Relaxed structures: I4/mmm In(110) on I41md TaAs(001)

1 cell of In(110) on 1 of TaAs(001), with [1-1-1] along [010]; the film is strained by +3.9% and +3.0% in the plane and −5.4% along its normal. The learned potential PET-MAD placed the film on the substrate, for up to three pairs of terminations. DFT then relaxed up to 6 Å on each side of the interface, with the rest of the substrate held and the rest of the film rigid, and the same atoms of each slab alone.

The interface (4 As, 5 In and 4 Ta atoms), relaxed in r2SCAN+rVV10:
13
Lattice="3.4374 0 0 0 3.4374 0 0 0 34.56" pbc="T T F"
As 0.003 1.709 6.843
Ta 1.725 3.426 7.801
As 0.004 3.435 9.805
Ta 1.722 1.717 10.788
As 1.722 0 12.728
Ta 0.003 1.718 13.701
As 1.722 1.724 15.646
Ta 0.003 0.006 16.616
In 1.712 1.737 18.654
In 3.415 1.698 21.18
In 1.678 3.412 23.352
In 3.398 1.688 25.562
In 1.68 3.411 27.771

The slab of I41md TaAs(001) alone (4 As and 4 Ta atoms), relaxed in r2SCAN+rVV10:
8
Lattice="3.4374 0 0 0 3.4374 0 0 0 23.04" pbc="T T F"
As 0.003 1.709 6.813
Ta 1.725 3.426 7.771
As 0.004 3.435 9.775
Ta 1.722 1.717 10.758
As 1.721 3.436 12.715
Ta 0.003 1.717 13.694
As 1.721 1.725 15.694
Ta 0.003 0.006 16.37

The strained slab of I4/mmm In(110) alone (5 In atoms), relaxed in r2SCAN+rVV10:
5
Lattice="3.4374 0 0 0 3.4374 0 0 0 22.4" pbc="T T F"
In 1.624 0.026 6.566
In 3.37 1.727 8.886
In 1.684 3.414 11.2
In 3.404 1.69 13.409
In 1.685 3.413 15.619
